Relaxed structures from a DFT study of the reaction N-H* + SiMe3(NMe2) → N-SiMe2(NMe2)* + CH4 (first ligand exchange) on β-Si3N4(0001) with 6.0 NH2 and 6.0 NH per nm²

They can include metastable forms and reference structures, such as a clean host or a free molecule. Learned potentials proposed many of the starting structures, and made any amorphous part.

A slab (C4H56N70Si46), relaxed in r2SCAN+rVV10 with the first 60 atoms held:
176
Lattice="13.1581 0 0 -6.5791 11.3953 0 0 0 27.5" pbc="T T F"
H 10.907 0.976 6
H 6.859 1.361 6
H 1.971 1.461 6
H 4.328 4.775 6
H 0.28 5.159 6
H 8.55 5.26 6
H -2.251 8.573 6
H 6.859 8.958 6
H 1.971 9.058 6
H 4.546 1.866 6.36
H -0.657 2.727 6.36
H 9.269 3.005 6.359
H -2.033 5.664 6.36
H 5.922 6.525 6.36
H 2.689 6.803 6.359
H 4.546 9.463 6.36
H -0.657 10.323 6.36
H -3.89 10.602 6.359
N 8.772 0 7.197
Si 10.487 0.212 7.197
Si 7.731 1.379 7.197
Si 1.52 2.207 7.197
N -0.203 2.392 7.197
N 4.609 2.426 7.197
N 8.752 2.779 7.197
N 2.193 3.798 7.197
Si 3.908 4.011 7.197
Si 1.152 5.177 7.197
Si 8.099 6.006 7.197
N -1.97 6.225 7.197
N 6.376 6.191 7.197
N 2.173 6.577 7.197
N -4.386 7.597 7.197
Si -2.672 7.809 7.197
Si 7.731 8.975 7.197
Si 1.52 9.804 7.197
N -0.203 9.989 7.197
N 4.609 10.023 7.197
N -4.406 10.375 7.197
N 4.386 0 8.649
N 10.985 1.02 8.649
N 1.97 1.372 8.649
N 6.783 1.406 8.649
Si 5.059 1.591 8.649
Si -1.152 2.42 8.649
Si 9.251 3.586 8.649
N -2.193 3.799 8.649
N 4.406 4.818 8.649
N 0.203 5.205 8.649
N 8.549 5.171 8.649
Si -1.52 5.389 8.649
Si 5.427 6.218 8.649
Si 2.672 7.384 8.649
N 4.386 7.597 8.649
N -2.173 8.617 8.649
N 1.97 8.969 8.649
N 6.782 9.003 8.649
Si 5.059 9.188 8.649
Si -1.152 10.017 8.649
Si -3.908 11.183 8.649
Si 10.492 0.2 10.102
Si 7.739 1.389 10.103
Si 1.505 2.208 10.101
N -0.219 2.393 10.093
N 4.616 2.413 10.092
N 8.761 2.791 10.094
N 2.192 3.8 10.134
Si 3.914 3.998 10.1
Si 1.159 5.191 10.102
Si 8.085 6.006 10.102
N -1.962 6.211 10.094
N 6.36 6.191 10.094
N 2.181 6.593 10.096
N -4.387 7.597 10.131
Si -2.665 7.797 10.101
Si 7.737 8.987 10.101
Si 1.506 9.801 10.111
N -0.218 9.987 10.095
N 4.615 10.008 10.095
N -4.401 10.389 10.092
N 2.193 11.393 10.135
Si 5.075 1.581 11.549
N 10.993 1 11.555
N 1.95 1.375 11.554
N 6.794 1.424 11.556
Si -1.164 2.409 11.554
Si 9.246 3.601 11.555
N -2.193 3.799 11.646
N 4.415 4.797 11.555
N 0.217 5.227 11.558
N 8.528 5.173 11.556
Si -1.505 5.386 11.556
Si 5.417 6.206 11.554
Si 2.669 7.402 11.557
N 4.387 7.597 11.65
N -2.165 8.598 11.554
N 1.942 8.971 11.578
N 6.793 9.02 11.556
Si 5.073 9.185 11.558
Si -1.164 10.006 11.555
Si -3.912 11.198 11.552
N -2.195 11.394 11.638
N -0.152 2.435 12.929
N 4.551 2.437 12.93
N 8.756 2.726 12.938
N -2.025 6.25 12.936
N 6.42 6.222 12.937
N 2.205 6.502 12.941
N -0.164 10.043 12.937
N 4.55 10.048 12.94
N -4.4 10.321 12.934
Si 10.474 0.233 13.023
Si 7.72 1.368 13.022
Si 1.539 2.207 13.018
Si 3.901 4.012 13.012
Si 1.146 5.154 13.019
Si 8.115 6.007 13.019
Si -2.687 7.824 13.014
Si 7.726 8.962 13.016
Si 1.527 9.816 13.051
N 8.77 0.008 13.197
N 2.197 3.796 13.186
N 8.768 7.596 13.179
H 4.126 1.805 13.607
H 9.518 2.674 13.614
H -0.489 3.116 13.609
H -2.449 5.617 13.615
H 2.997 6.388 13.577
H 6.086 6.907 13.615
H 4.153 9.415 13.631
H -3.64 10.269 13.612
H -0.513 10.721 13.614
H 1.878 7.921 14.195
N 10.944 1.154 14.401
N 6.702 1.315 14.418
N 2.095 1.372 14.424
N 4.364 4.906 14.416
N 0.136 5.099 14.418
N 8.674 5.176 14.426
N -2.246 8.738 14.409
N 1.984 8.912 14.446
N 6.725 8.903 14.422
H 1.792 0.416 14.547
H 11.923 1.383 14.493
H 6.018 2.054 14.51
H 5.348 5.111 14.523
H -0.542 5.841 14.523
H -1.266 8.953 14.521
H 6.068 9.659 14.549
H 8.373 4.221 14.557
H 10.539 0.869 15.279
H 7.174 1.142 15.294
H 2.021 1.899 15.283
H 3.96 4.573 15.28
H 0.625 4.922 15.284
H 8.612 5.708 15.283
H -2.649 8.415 15.277
H 7.217 8.693 15.28
H 4.467 7.23 15.68
H 8.776 0.147 16.054
Si 1.896 9.085 16.164
H 2.392 5.857 16.373
H 4.661 8.813 16.438
H -0.342 8.006 16.471
H -0.449 9.764 16.507
C 4.267 7.808 16.593
C 2.551 10.745 16.71
H 3.643 10.773 16.713
C 0.156 8.911 16.827
N 2.855 7.86 16.929
C 2.327 6.547 17.232
H 4.838 7.352 17.413
H 1.282 6.609 17.537
H 2.215 10.958 17.727
H 0.153 8.895 17.92
H 2.889 6.093 18.057

A slab (C4H56N70Si46), relaxed in r2SCAN+rVV10 with the first 60 atoms held:
176
Lattice="13.1581 0 0 -6.5791 11.3953 0 0 0 27.5" pbc="T T F"
H 10.907 0.976 6
H 6.859 1.361 6
H 1.971 1.461 6
H 4.328 4.775 6
H 0.28 5.159 6
H 8.55 5.26 6
H -2.251 8.573 6
H 6.859 8.958 6
H 1.971 9.058 6
H 4.546 1.866 6.36
H -0.657 2.727 6.36
H 9.269 3.005 6.359
H -2.033 5.664 6.36
H 5.922 6.525 6.36
H 2.689 6.803 6.359
H 4.546 9.463 6.36
H -0.657 10.323 6.36
H -3.89 10.602 6.359
N 8.772 0 7.197
Si 10.487 0.212 7.197
Si 7.731 1.379 7.197
Si 1.52 2.207 7.197
N -0.203 2.392 7.197
N 4.609 2.426 7.197
N 8.752 2.779 7.197
N 2.193 3.798 7.197
Si 3.908 4.011 7.197
Si 1.152 5.177 7.197
Si 8.099 6.006 7.197
N -1.97 6.225 7.197
N 6.376 6.191 7.197
N 2.173 6.577 7.197
N -4.386 7.597 7.197
Si -2.672 7.809 7.197
Si 7.731 8.975 7.197
Si 1.52 9.804 7.197
N -0.203 9.989 7.197
N 4.609 10.023 7.197
N -4.406 10.375 7.197
N 4.386 0 8.649
N 10.985 1.02 8.649
N 1.97 1.372 8.649
N 6.783 1.406 8.649
Si 5.059 1.591 8.649
Si -1.152 2.42 8.649
Si 9.251 3.586 8.649
N -2.193 3.799 8.649
N 4.406 4.818 8.649
N 0.203 5.205 8.649
N 8.549 5.171 8.649
Si -1.52 5.389 8.649
Si 5.427 6.218 8.649
Si 2.672 7.384 8.649
N 4.386 7.597 8.649
N -2.173 8.617 8.649
N 1.97 8.969 8.649
N 6.782 9.003 8.649
Si 5.059 9.188 8.649
Si -1.152 10.017 8.649
Si -3.908 11.183 8.649
Si 10.493 0.2 10.102
Si 7.739 1.389 10.102
Si 1.505 2.208 10.101
N -0.219 2.393 10.094
N 4.617 2.413 10.093
N 8.76 2.791 10.094
N 2.193 3.799 10.132
Si 3.914 3.998 10.1
Si 1.159 5.19 10.102
Si 8.085 6.007 10.102
N -1.962 6.211 10.094
N 6.36 6.191 10.094
N 2.181 6.592 10.094
N -4.386 7.597 10.132
Si -2.665 7.797 10.101
Si 7.737 8.988 10.102
Si 1.506 9.801 10.109
N -0.219 9.987 10.095
N 4.616 10.009 10.096
N -4.399 10.389 10.093
N 2.193 11.392 10.136
N 4.384 -0.001 11.643
N 10.992 1.001 11.555
N 1.951 1.375 11.555
N 6.796 1.42 11.556
Si 5.076 1.583 11.552
Si -1.164 2.41 11.554
Si 9.245 3.601 11.556
N -2.194 3.799 11.647
N 4.415 4.798 11.554
N 0.215 5.224 11.558
N 8.529 5.174 11.556
Si -1.506 5.386 11.556
Si 5.417 6.205 11.555
Si 2.671 7.401 11.553
N -2.167 8.599 11.555
N 1.945 8.971 11.573
N 6.794 9.02 11.557
Si 5.074 9.186 11.558
Si -1.164 10.006 11.556
Si -3.912 11.199 11.554
N 4.388 7.598 11.651
N -0.151 2.436 12.93
N 4.562 2.445 12.934
N 8.753 2.725 12.938
N -2.024 6.249 12.937
N 6.42 6.218 12.938
N 2.206 6.5 12.932
N -0.161 10.038 12.938
N 4.554 10.052 12.94
N -4.403 10.322 12.936
Si 10.475 0.236 13.023
Si 7.721 1.365 13.023
Si 1.539 2.208 13.018
Si 3.901 4.015 13.013
Si 1.147 5.154 13.018
Si 8.114 6.005 13.02
Si -2.687 7.823 13.016
Si 7.725 8.962 13.017
Si 1.53 9.813 13.045
N 8.772 0.004 13.2
N 2.197 3.795 13.181
N 8.767 7.596 13.182
H 4.149 1.813 13.618
H 9.514 2.676 13.615
H -0.489 3.113 13.614
H -2.438 5.617 13.621
H 2.991 6.394 13.579
H 6.078 6.892 13.622
H 4.151 9.418 13.627
H -3.645 10.275 13.617
H -0.51 10.715 13.616
H 1.864 7.9 14.165
N 10.937 1.164 14.399
N 6.713 1.304 14.427
N 2.095 1.375 14.426
N 4.339 4.918 14.415
N 0.151 5.111 14.428
N 8.67 5.175 14.429
N -2.244 8.733 14.413
N 1.989 8.887 14.423
N 6.723 8.904 14.427
H 11.915 1.393 14.5
H -0.518 5.863 14.525
H -1.263 8.939 14.527
H 1.785 0.423 14.56
H 6.048 2.053 14.555
H 8.368 4.22 14.558
H 5.315 5.123 14.573
H 6.083 9.674 14.564
H 10.522 0.886 15.275
H 7.2 1.091 15.286
H 2.03 1.91 15.281
H 3.86 4.659 15.265
H 0.675 4.986 15.285
H 8.599 5.707 15.286
H -2.652 8.41 15.279
H 7.223 8.69 15.28
H 4.433 7.954 15.535
Si 1.912 9.023 16.132
H 8.861 0.095 16.28
H -0.396 9.835 16.403
C 4.187 7.591 16.534
H 3.798 10.599 16.475
H 4.553 6.56 16.6
H -0.355 8.08 16.592
C 2.733 10.599 16.722
N 2.753 7.638 16.764
C 0.176 9.005 16.829
H 4.753 8.188 17.27
H 2.645 10.683 17.808
H 0.172 9.133 17.914
C 2.391 7.032 18.028
H 2.735 5.99 18.059
H 1.31 7.027 18.161
H 2.839 7.543 18.898

A slab (C4H56N70Si46), relaxed in r2SCAN+rVV10 with the first 60 atoms held:
176
Lattice="13.1581 0 0 -6.5791 11.3953 0 0 0 27.5" pbc="T T F"
H 10.907 0.976 6
H 6.859 1.361 6
H 1.971 1.461 6
H 4.328 4.775 6
H 0.28 5.159 6
H 8.55 5.26 6
H -2.251 8.573 6
H 6.859 8.958 6
H 1.971 9.058 6
H 4.546 1.866 6.36
H -0.657 2.727 6.36
H 9.268 3.005 6.359
H -2.033 5.664 6.36
H 5.922 6.525 6.36
H 2.69 6.803 6.359
H 4.546 9.463 6.36
H -0.657 10.323 6.36
H -3.89 10.602 6.359
N 8.772 0 7.197
Si 10.487 0.212 7.197
Si 7.731 1.378 7.197
Si 1.52 2.207 7.197
N -0.203 2.392 7.197
N 4.609 2.426 7.197
N 8.752 2.779 7.197
N 2.193 3.798 7.197
Si 3.908 4.011 7.197
Si 1.152 5.177 7.197
Si 8.099 6.006 7.197
N -1.97 6.225 7.197
N 6.376 6.19 7.197
N 2.173 6.577 7.197
N -4.386 7.597 7.197
Si -2.672 7.809 7.197
Si 7.731 8.975 7.197
Si 1.52 9.804 7.197
N -0.203 9.989 7.197
N 4.609 10.023 7.197
N -4.406 10.375 7.197
N 4.386 0 8.649
N 10.985 1.02 8.649
N 1.97 1.372 8.649
N 6.782 1.406 8.649
Si 5.059 1.591 8.649
Si -1.152 2.42 8.649
Si 9.251 3.586 8.649
N -2.193 3.798 8.649
N 4.406 4.818 8.649
N 0.203 5.205 8.649
N 8.549 5.171 8.649
Si -1.52 5.39 8.649
Si 5.427 6.218 8.649
Si 2.672 7.384 8.649
N 4.386 7.597 8.649
N -2.173 8.617 8.649
N 1.97 8.969 8.649
N 6.782 9.003 8.649
Si 5.059 9.188 8.649
Si -1.152 10.017 8.649
Si -3.908 11.183 8.649
Si 10.491 0.2 10.101
Si 7.738 1.388 10.102
Si 1.506 2.208 10.102
N -0.219 2.391 10.095
N 4.617 2.414 10.095
N 8.76 2.79 10.093
N 2.193 3.799 10.132
Si 3.914 3.999 10.102
Si 1.159 5.189 10.102
Si 8.085 6.007 10.101
N -1.962 6.21 10.095
N 6.359 6.191 10.095
N 2.181 6.592 10.097
N -4.386 7.597 10.131
Si -2.665 7.797 10.1
Si 7.738 8.987 10.101
Si 1.505 9.802 10.108
N -0.219 9.988 10.093
N 4.616 10.009 10.097
N -4.4 10.389 10.094
N 2.193 11.392 10.13
N 4.384 0.004 11.642
N 10.99 1 11.555
N 1.952 1.376 11.556
N 6.797 1.42 11.553
Si 5.079 1.589 11.557
Si -1.163 2.405 11.558
Si 9.244 3.6 11.554
N 10.964 3.794 11.648
N 4.409 4.802 11.557
N 0.216 5.217 11.557
N 8.531 5.174 11.554
Si -1.505 5.38 11.554
Si 5.416 6.207 11.557
Si 2.666 7.402 11.558
N -2.167 8.599 11.554
N 1.942 8.971 11.572
N 6.796 9.017 11.557
Si 5.076 9.187 11.559
Si -1.167 10.01 11.551
Si -3.911 11.2 11.554
N 4.386 7.6 11.656
N -0.156 2.415 12.939
N 4.577 2.455 12.942
N 8.743 2.732 12.935
N -2.019 6.244 12.935
N 6.421 6.217 12.939
N 2.189 6.507 12.94
N -0.168 10.038 12.931
N 4.567 10.058 12.943
N -4.398 10.319 12.935
Si 10.47 0.234 13.021
Si 7.719 1.366 13.023
Si 1.538 2.203 13.022
Si 3.901 4.02 13.019
Si 1.144 5.15 13.018
Si 8.116 6.003 13.018
Si -2.682 7.817 13.011
Si 7.731 8.957 13.015
Si 1.522 9.818 13.039
N 8.771 0.002 13.174
N 2.196 3.792 13.184
N 8.773 7.592 13.179
H 4.189 1.822 13.638
H 9.496 2.694 13.621
H -0.501 3.083 13.627
H -2.436 5.612 13.617
H 2.97 6.415 13.592
H 6.084 6.895 13.621
H 4.197 9.42 13.643
H -3.643 10.278 13.619
H -0.516 10.712 13.612
H 1.765 7.931 14.256
N 10.887 1.15 14.422
N 6.756 1.27 14.443
N 2.1 1.372 14.43
N 4.333 4.932 14.428
N 0.143 5.092 14.426
N 8.675 5.175 14.429
N -2.221 8.715 14.415
N 6.735 8.892 14.426
H -0.523 5.843 14.545
H -1.23 8.899 14.496
N 1.931 8.921 14.45
H 1.79 0.419 14.561
H 11.853 1.355 14.623
H 8.358 4.226 14.571
H 5.316 5.127 14.56
H 6.097 9.66 14.573
H 6.125 2.014 14.692
H 7.223 0.841 15.233
H 10.348 0.947 15.251
H 2.027 1.905 15.285
H 3.91 4.589 15.28
H 0.648 4.916 15.284
H 8.62 5.716 15.28
H -2.602 8.358 15.282
H 7.237 8.673 15.276
H 4.475 10.355 16.045
H 4.602 8.6 16.108
Si 2.239 9.21 16.113
H -0.496 9.832 16.142
C 4.049 9.458 16.501
H 2.241 6.783 16.587
N 1.373 10.604 16.709
H 0.629 7.449 16.845
H 6.013 0.015 16.911
C -0.055 10.441 16.931
C 1.695 7.643 16.989
H 9.6 0.241 17.512
H 4.228 9.506 17.578
C 8.537 0.095 17.699
H 8.052 1.079 17.66
H -0.28 9.967 17.9
H 1.889 7.687 18.063
H 1.845 11.116 18.73

A slab (C4H56N70Si46), relaxed in r2SCAN+rVV10 with the first 60 atoms held:
176
Lattice="13.1581 0 0 -6.5791 11.3953 0 0 0 27.5" pbc="T T F"
H 10.907 0.976 6
H 6.859 1.361 6
H 1.971 1.461 6
H 4.328 4.775 6
H 0.28 5.159 6
H 8.55 5.26 6
H -2.251 8.573 6
H 6.859 8.958 6
H 1.971 9.058 6
H 4.546 1.866 6.36
H -0.657 2.727 6.36
H 9.269 3.005 6.359
H -2.033 5.664 6.36
H 5.922 6.525 6.36
H 2.689 6.803 6.359
H 4.546 9.463 6.36
H -0.657 10.323 6.36
H -3.89 10.602 6.359
N 8.772 0 7.197
Si 10.487 0.212 7.197
Si 7.731 1.379 7.197
Si 1.52 2.207 7.197
N -0.203 2.392 7.197
N 4.609 2.426 7.197
N 8.752 2.779 7.197
N 2.193 3.798 7.197
Si 3.908 4.011 7.197
Si 1.152 5.177 7.197
Si 8.099 6.006 7.197
N -1.97 6.225 7.197
N 6.376 6.191 7.197
N 2.173 6.577 7.197
N -4.386 7.597 7.197
Si -2.672 7.809 7.197
Si 7.731 8.975 7.197
Si 1.52 9.804 7.197
N -0.203 9.989 7.197
N 4.609 10.023 7.197
N -4.406 10.375 7.197
N 4.386 0 8.649
N 10.985 1.02 8.649
N 1.97 1.372 8.649
N 6.783 1.406 8.649
Si 5.059 1.591 8.649
Si -1.152 2.42 8.649
Si 9.251 3.586 8.649
N -2.193 3.799 8.649
N 4.406 4.818 8.649
N 0.203 5.205 8.649
N 8.549 5.171 8.649
Si -1.52 5.389 8.649
Si 5.427 6.218 8.649
Si 2.672 7.384 8.649
N 4.386 7.597 8.649
N -2.173 8.617 8.649
N 1.97 8.969 8.649
N 6.782 9.003 8.649
Si 5.059 9.188 8.649
Si -1.152 10.017 8.649
Si -3.908 11.183 8.649
Si 10.493 0.2 10.102
Si 7.739 1.389 10.102
Si 1.506 2.208 10.101
N -0.219 2.393 10.093
N 4.617 2.412 10.093
N 8.76 2.791 10.094
N 2.193 3.8 10.132
Si 3.914 3.998 10.1
Si 1.159 5.19 10.103
Si 8.085 6.007 10.101
N -1.962 6.212 10.094
N 6.36 6.192 10.095
N 2.182 6.593 10.095
N -4.386 7.597 10.134
Si -2.665 7.798 10.1
Si 7.737 8.987 10.102
Si 1.506 9.801 10.109
N -0.218 9.987 10.095
N 4.615 10.008 10.096
N -4.4 10.389 10.094
N 2.193 11.393 10.136
N 10.993 1.001 11.555
N 1.951 1.376 11.555
N 6.795 1.42 11.556
Si 5.075 1.583 11.552
Si -1.164 2.41 11.554
Si 9.245 3.602 11.555
N -2.194 3.8 11.646
N 4.415 4.797 11.554
N 0.216 5.225 11.559
N 8.529 5.174 11.555
Si -1.506 5.387 11.556
Si 5.418 6.204 11.556
Si 2.671 7.401 11.555
N -2.168 8.599 11.554
N 1.945 8.971 11.574
N 6.793 9.019 11.557
Si 5.074 9.186 11.559
Si -1.164 10.007 11.555
Si -3.914 11.199 11.554
N -2.196 11.394 11.642
N 4.389 7.597 11.653
N -0.151 2.439 12.929
N 4.56 2.443 12.933
N 8.752 2.726 12.937
N 6.421 6.214 12.94
N -2.023 6.25 12.936
N 2.205 6.503 12.936
N -0.162 10.039 12.936
N 4.552 10.051 12.942
N -4.405 10.322 12.937
Si 10.475 0.237 13.023
Si 7.72 1.366 13.022
Si 1.539 2.209 13.018
Si 3.902 4.015 13.013
Si 1.148 5.156 13.019
Si 8.116 6.005 13.019
Si -2.688 7.824 13.013
Si 7.723 8.961 13.018
Si 1.53 9.814 13.044
N 8.772 0.005 13.2
N 2.198 3.796 13.181
N 8.767 7.596 13.18
H 4.141 1.811 13.615
H 9.514 2.675 13.614
H -0.487 3.119 13.611
H -2.444 5.617 13.616
H 2.99 6.398 13.582
H 6.082 6.889 13.623
H 4.149 9.418 13.629
H -3.645 10.273 13.616
H -0.509 10.717 13.614
H 1.853 7.908 14.191
N 10.942 1.168 14.395
N 6.714 1.304 14.428
N 2.093 1.377 14.427
N 4.341 4.913 14.417
N 0.15 5.113 14.429
N 8.685 5.176 14.424
N -2.247 8.736 14.408
N 1.984 8.898 14.432
N 6.721 8.899 14.429
H 11.92 1.399 14.486
H -0.526 5.86 14.518
H -1.266 8.945 14.522
H 1.782 0.425 14.561
H 6.045 2.051 14.552
H 8.382 4.224 14.568
H 5.317 5.121 14.572
H 6.077 9.665 14.565
H 10.539 0.884 15.275
H 7.203 1.101 15.288
H 2.027 1.914 15.281
H 3.872 4.637 15.267
H 0.673 4.999 15.288
H 8.659 5.713 15.278
H -2.658 8.423 15.276
H 7.223 8.689 15.281
H 4.337 7.878 15.59
Si 1.869 9.083 16.136
H 8.9 0.145 16.299
H -0.419 9.985 16.322
H 3.811 10.594 16.443
C 4.068 7.558 16.599
H -0.435 8.243 16.606
H 4.383 6.515 16.704
C 2.753 10.628 16.716
N 2.637 7.677 16.814
C 0.123 9.163 16.799
H 4.656 8.153 17.32
H 2.694 10.7 17.806
H 0.11 9.348 17.877
C 2.249 7.149 18.105
H 2.54 6.094 18.185
H 1.169 7.205 18.238
H 2.724 7.677 18.951
